Relaxed structures: Cmcm CrB(010) on P-3m1 Pr2O2S(0001)

5 cells of CrB(010) on 3 of Pr2O2S(0001), with [101] along [11-20]; the film is strained by +1.2% and −2.6% in the plane and +0.5% along its normal. The learned potential PET-MAD placed the film on the substrate, for up to three pairs of terminations. DFT then relaxed up to 6 Å on each side of the interface, with the rest of the substrate held and the rest of the film rigid, and the same atoms of each slab alone.

The interface (30 B, 30 Cr, 18 O, 18 Pr and 9 S atoms), relaxed in r2SCAN+rVV10:
105
Lattice="3.9969 0 0 -1.9985 10.3843 0 0 0 44.8" pbc="T T F"
O -0.005 2.304 6.997
O 1.994 5.766 6.997
O -0.005 9.227 6.997
Pr 1.993 1.151 7.583
Pr -0.006 4.613 7.583
Pr 1.993 8.074 7.583
S 3.992 0.001 9.565
S 1.994 3.462 9.565
S -0.005 6.924 9.565
Pr -0.006 2.305 11.534
Pr 1.992 5.766 11.534
Pr -0.006 9.228 11.534
O 1.998 1.154 12.185
O 0 4.615 12.185
O 1.998 8.077 12.185
O 0 2.308 13.959
O 1.998 5.769 13.959
O 0 9.23 13.959
Pr 1.998 1.154 14.582
Pr 0 4.615 14.582
Pr 1.998 8.077 14.582
S 0 0 16.505
S 1.998 3.461 16.505
S 0 6.923 16.505
Pr 0 2.308 18.427
Pr 1.998 5.769 18.427
Pr 0 9.23 18.427
O 1.998 1.154 19.05
O 0 4.615 19.05
O 1.998 8.077 19.05
O 0 2.308 20.824
O 1.998 5.769 20.824
O 0 9.23 20.824
Pr 1.993 8.079 21.45
Pr 1.992 1.157 21.455
Pr 0.009 4.615 21.459
S -0.019 6.899 23.328
S 3.943 0.058 23.364
S 2.092 3.458 23.456
Pr -0.192 9.2 25.213
Pr 2.017 5.832 25.293
Pr 0.185 2.339 25.371
O 1.725 8.111 25.801
O 2.18 0.966 26.187
O 0.16 4.765 26.171
Cr 1.401 8.101 27.75
Cr 3.116 1.812 27.917
Cr 1.173 3.992 27.857
Cr -0.619 5.907 27.857
Cr -0.62 10.344 27.885
B -0.613 8.098 28.306
B 1.132 1.977 28.43
B 1.365 6.042 28.398
B 1.384 10.135 28.407
B 3.199 3.902 28.462
B 0.267 0.847 29.449
B 0.289 4.991 29.441
B 2.349 7.085 29.369
B 0.339 9.126 29.366
B 2.213 2.92 29.467
Cr 2.27 0.828 30.088
Cr 0.235 2.925 30.125
Cr 2.282 5.002 30.098
Cr 0.333 7.082 30.064
Cr -1.664 9.126 30.07
Cr 0.285 0.833 31.7
Cr 2.278 2.917 31.712
Cr 0.29 5 31.698
Cr 2.298 7.073 31.686
Cr 0.298 9.143 31.684
B 2.289 0.839 32.335
B 0.291 2.916 32.335
B 2.289 4.993 32.335
B 0.291 7.07 32.335
B -1.708 9.146 32.335
B 3.288 1.878 33.351
B 1.289 3.955 33.351
B -0.709 6.032 33.351
B 1.289 8.109 33.351
B -0.709 10.185 33.351
Cr 1.29 1.878 33.982
Cr -0.708 3.955 33.982
Cr 1.29 6.032 33.982
Cr -0.708 8.109 33.982
Cr 1.29 10.185 33.982
Cr 3.288 1.879 35.585
Cr 1.289 3.955 35.585
Cr -0.709 6.032 35.585
Cr 1.289 8.109 35.585
Cr -0.709 10.186 35.585
B 1.29 1.877 36.24
B -0.709 3.954 36.24
B 1.29 6.031 36.24
B -0.709 8.107 36.24
B 1.29 10.184 36.24
B 0.291 0.838 37.321
B 2.29 2.914 37.321
B 0.291 4.991 37.321
B 2.29 7.068 37.321
B 0.291 9.145 37.321
Cr 2.29 0.837 37.766
Cr 0.291 2.914 37.766
Cr 2.29 4.991 37.766
Cr 0.291 7.068 37.766
Cr -1.707 9.145 37.766

The strained slab of Cmcm CrB(010) alone (30 B and 30 Cr atoms), relaxed in r2SCAN+rVV10:
60
Lattice="3.9969 0 0 -1.9985 10.3843 0 0 0 23.04" pbc="T T F"
Cr 3.278 1.911 6.59
Cr 1.279 3.988 6.59
Cr -0.719 6.065 6.59
Cr 1.28 8.142 6.59
Cr -0.719 10.219 6.59
B 1.279 1.911 7.046
B -0.719 3.988 7.046
B 1.279 6.065 7.046
B -0.719 8.142 7.046
B 1.279 10.219 7.046
B 0.28 0.873 8.093
B 2.279 2.949 8.092
B 0.28 5.026 8.092
B 2.279 7.103 8.092
B 0.28 9.18 8.093
Cr 2.279 0.872 8.769
Cr 0.28 2.949 8.769
Cr 2.279 5.026 8.769
Cr 0.28 7.103 8.769
Cr -1.718 9.18 8.769
Cr 0.28 0.873 10.376
Cr 2.278 2.95 10.376
Cr 0.28 5.026 10.376
Cr 2.278 7.103 10.376
Cr 0.28 9.18 10.376
B 2.279 0.872 11.014
B 0.28 2.949 11.014
B 2.279 5.026 11.014
B 0.28 7.103 11.014
B -1.718 9.18 11.014
B 3.277 1.911 12.03
B 1.279 3.988 12.03
B -0.72 6.065 12.03
B 1.279 8.142 12.03
B -0.72 10.219 12.03
Cr 1.28 1.911 12.661
Cr -0.719 3.988 12.661
Cr 1.28 6.065 12.661
Cr -0.719 8.142 12.661
Cr 1.28 10.219 12.661
Cr 3.277 1.912 14.263
Cr 1.279 3.989 14.263
Cr -0.72 6.066 14.263
Cr 1.279 8.142 14.263
Cr -0.719 10.219 14.263
B 1.279 1.91 14.919
B -0.719 3.987 14.919
B 1.279 6.064 14.919
B -0.719 8.141 14.919
B 1.279 10.218 14.919
B 0.281 0.871 15.999
B 2.279 2.948 15.999
B 0.281 5.024 15.999
B 2.279 7.101 15.999
B 0.281 9.178 15.999
Cr 2.279 0.871 16.444
Cr 0.281 2.947 16.444
Cr 2.279 5.024 16.444
Cr 0.281 7.101 16.444
Cr -1.718 9.178 16.444

The interface (30 B, 30 Cr, 18 O, 18 Pr and 9 S atoms), relaxed in r2SCAN+rVV10:
105
Lattice="3.9969 0 0 -1.9985 10.3843 0 0 0 44.8" pbc="T T F"
O -0.005 2.304 6.784
O 1.994 5.766 6.784
O -0.005 9.227 6.784
Pr 1.993 1.151 7.369
Pr -0.006 4.613 7.369
Pr 1.993 8.074 7.369
S 3.992 0.001 9.352
S 1.994 3.462 9.352
S -0.005 6.924 9.352
Pr -0.006 2.305 11.32
Pr 1.992 5.766 11.32
Pr -0.006 9.228 11.32
O 1.998 1.154 11.972
O 0 4.615 11.972
O 1.998 8.077 11.972
O 0 2.308 13.746
O 1.998 5.769 13.746
O 0 9.23 13.746
Pr 1.998 1.154 14.369
Pr 0 4.615 14.369
Pr 1.998 8.077 14.369
S 0 0 16.291
S 1.998 3.461 16.291
S 0 6.923 16.291
Pr 0 2.308 18.213
Pr 1.998 5.769 18.213
Pr 0 9.23 18.213
O 1.998 1.154 18.836
O 0 4.615 18.836
O 1.998 8.077 18.836
O 0 2.308 20.61
O 1.998 5.769 20.61
O 0 9.23 20.61
Pr 1.998 1.16 21.227
Pr 0 4.625 21.249
Pr 1.998 8.062 21.254
S 1.997 3.484 23.115
S 1.997 10.349 23.162
S -0.001 6.931 23.251
Pr -0.004 2.291 25.018
Pr -0.003 9.352 25.105
Pr 1.995 5.651 25.215
O 1.995 1.298 25.632
O -0.003 4.465 25.673
O 1.996 8.121 25.768
B 1.995 8.054 27.188
B -0.008 6.112 27.643
B -0.001 1.822 27.727
B 1.994 3.959 27.701
B 0.002 10.063 27.725
Cr 1.998 1.771 27.793
Cr -0.005 4.014 27.815
Cr 1.992 6.033 28.228
Cr -0.003 8.078 28.2
Cr 1.999 10.136 28.193
Cr 1.997 8.087 29.712
Cr 0 1.86 29.753
Cr 1.989 3.925 29.752
Cr -0.012 5.998 29.774
Cr 0.005 10.167 29.789
B -0.006 3.921 30.346
B 1.996 1.861 30.353
B 1.991 5.992 30.4
B -0.003 8.084 30.396
B 1.999 10.177 30.396
B 0.997 0.832 31.401
B 2.994 2.892 31.384
B 0.992 4.951 31.399
B -1.003 7.043 31.409
B 0.998 9.125 31.411
Cr 2.992 0.821 32.04
Cr 0.995 2.893 32.035
Cr 2.996 4.962 32.037
Cr 1 7.047 32.032
Cr -1.008 9.12 32.033
Cr 0.995 0.815 33.66
Cr 2.994 2.892 33.66
Cr 0.995 4.969 33.66
Cr -1.003 7.046 33.66
Cr 0.995 9.122 33.66
B 2.994 0.814 34.285
B 0.996 2.891 34.285
B 2.994 4.968 34.285
B 0.996 7.045 34.285
B -1.003 9.121 34.285
B -0.004 1.852 35.338
B 1.994 3.929 35.338
B -0.004 6.006 35.338
B 1.994 8.083 35.338
B -0.004 10.16 35.338
Cr 1.995 1.852 35.903
Cr -0.004 3.929 35.903
Cr 1.995 6.005 35.903
Cr -0.004 8.082 35.903
Cr 1.995 10.159 35.903
Cr -0.001 1.856 37.62
Cr 1.998 3.933 37.62
Cr -0.001 6.01 37.62
Cr 1.998 8.086 37.62
Cr -0.001 10.163 37.62
B 1.998 1.855 37.989
B -0.001 3.932 37.989
B 1.998 6.009 37.989
B -0.001 8.085 37.989
B 1.998 10.162 37.989

The strained slab of Cmcm CrB(010) alone (30 B and 30 Cr atoms), relaxed in r2SCAN+rVV10:
60
Lattice="3.9969 0 0 -1.9985 10.3843 0 0 0 24" pbc="T T F"
B -0.007 1.848 6.801
B 1.991 3.924 6.801
B -0.007 6.001 6.801
B 1.991 8.078 6.801
B -0.007 10.155 6.801
Cr 1.991 1.848 7.244
Cr -0.007 3.925 7.244
Cr 1.991 6.001 7.244
Cr -0.007 8.078 7.244
Cr 1.991 10.155 7.244
Cr -0.008 1.847 8.921
Cr 1.991 3.924 8.921
Cr -0.008 6.001 8.921
Cr 1.991 8.078 8.921
Cr -0.008 10.154 8.921
B 1.991 1.847 9.526
B -0.007 3.924 9.526
B 1.991 6.001 9.526
B -0.008 8.078 9.526
B 1.991 10.155 9.526
B 0.992 0.809 10.553
B 2.99 2.886 10.553
B 0.992 4.962 10.553
B -1.007 7.039 10.553
B 0.992 9.116 10.553
Cr 2.99 0.809 11.179
Cr 0.992 2.886 11.178
Cr 2.99 4.962 11.178
Cr 0.992 7.039 11.179
Cr -1.007 9.116 11.179
Cr 0.992 0.809 12.809
Cr 2.99 2.886 12.809
Cr 0.992 4.963 12.809
Cr -1.007 7.039 12.809
Cr 0.991 9.116 12.809
B 2.99 0.808 13.433
B 0.992 2.885 13.433
B 2.99 4.962 13.433
B 0.992 7.039 13.433
B -1.007 9.115 13.433
B -0.008 1.846 14.487
B 1.991 3.923 14.487
B -0.008 6 14.487
B 1.991 8.077 14.487
B -0.008 10.153 14.487
Cr 1.991 1.845 15.052
Cr -0.008 3.922 15.052
Cr 1.991 5.999 15.052
Cr -0.007 8.076 15.052
Cr 1.991 10.153 15.052
Cr -0.004 1.85 16.768
Cr 1.994 3.927 16.768
Cr -0.004 6.003 16.768
Cr 1.994 8.08 16.768
Cr -0.004 10.157 16.768
B 1.994 1.849 17.138
B -0.005 3.926 17.138
B 1.994 6.003 17.138
B -0.005 8.079 17.138
B 1.994 10.156 17.138
